Computed properties of TaCr (Pm-3m)

TaCr was built from TaMn (Pm-3m; itself a constructed crystal) by replacing Mn by Cr.

We optimised the atoms and lattice with plane-wave r2SCAN in VASP, keeping the symmetry. For comparison we relaxed it with PBEsol (VASP).

Computing times, on virtual CPUs of a shared Intel Xeon server
Method | k-points | One run
r2SCAN (VASP) | 13×13×13 | not given
PBEsol (VASP) | 13×13×13 | not given
MS2 (GPAW) | 13×13×13 | 57 s on 2 CPUs
HSE06 (VASP) | 12×12×12 | not given
RPA@r2SCAN (VASP) | n/a | not given
PBEsol+DMFT (w2dynamics) | 22×22×22 | not given
One run is the wall time to compute the 2-atom cell from scratch, at fixed geometry with those k-points, plus any analysis of its bands, orbitals and charges, which differs between methods. HSE06 (VASP) takes its exact exchange from every second k-point along each axis. The RPA's time for a cell covers about twenty starts of its program, on the primitive cell and several k-meshes, which count as one run. DMFT's k-points and times are for primitive cells, which can have fewer atoms, and one run covers its bands and all the iterations of its loop.

The properties listed below are for a state with no moment on Cr. The thermal expansion is from quasi-harmonic theory to first order, for the perfect crystal. Against 74 measured crystals, r2SCAN's mean coefficient was typically 10% off, and one time in ten 30% or more. PBEsol's was no worse, at 9% and 21%. The phonons were computed in supercells, with k-meshes of their own and a smearing of 0.3 eV. The learned potential's expansion is only a rough guide: typically 10% off PBEsol's, and at times a third or more. A metal's electrons add a small part, which the learned potential leaves out. The heat capacity is that of harmonic phonons and any free electrons at the static lattice, with the work of expansion. Against 65 measured crystals, the heat capacity in r2SCAN or PBEsol was typically 1.5% off, and one time in ten 5% or more.

Property | r2SCAN | PBEsol
Formation energy (eV/atom) | 0.109 | −0.021
Volume per atom (Å³) | 14.63 | 14.35
Mean linear thermal expansion coefficient at 300 K (10⁻⁶/K) | 6.37 | 6.29
Heat capacity at constant pressure at 300 K (J/(K·mol of atoms)) | 24.0 | 24.0

It has no band gap in r2SCAN, and the states at the Fermi level are mainly Cr d. It has none in HSE06 either. The machine-learned potential PET-OMAD-S disagrees on the mean linear thermal expansion coefficient at 300 K, giving 8.15 × 10⁻⁶/K. Dynamical mean-field theory (PBEsol+DMFT in w2dynamics; U = 4.5 eV and J = 0.7 eV on Cr d) describes the paramagnet at 600 K. Such results depend on U and J. The paramagnet is a Fermi liquid. It has a mass enhancement of 1.3 and no large unscreened d moment.

At 0 K, r2SCAN finds no imaginary vibration at the zone centre. In r2SCAN it is unstable against its elements. The RPA's numerical error is about 5 meV per atom in a crystal with a clear gap and 15 in one without, or at times three times that, so it doesn't resolve smaller differences. Its formation energies count from magnetic elements whose own energies can be 0.1 to 0.2 eV per atom off. In RPA@r2SCAN (VASP), at the r2SCAN geometry, this crystal's formation energy from the elements is −0.017 eV/atom.

{"space_group": "Pm-3m (No. 221)", "abc_angstrom": [3.082, 3.082, 3.082], "angles": [90, 90, 90], "sites": [["Cr", "1b", 0.5, 0.5, 0.5], ["Ta", "1a", 0, 0, 0]]}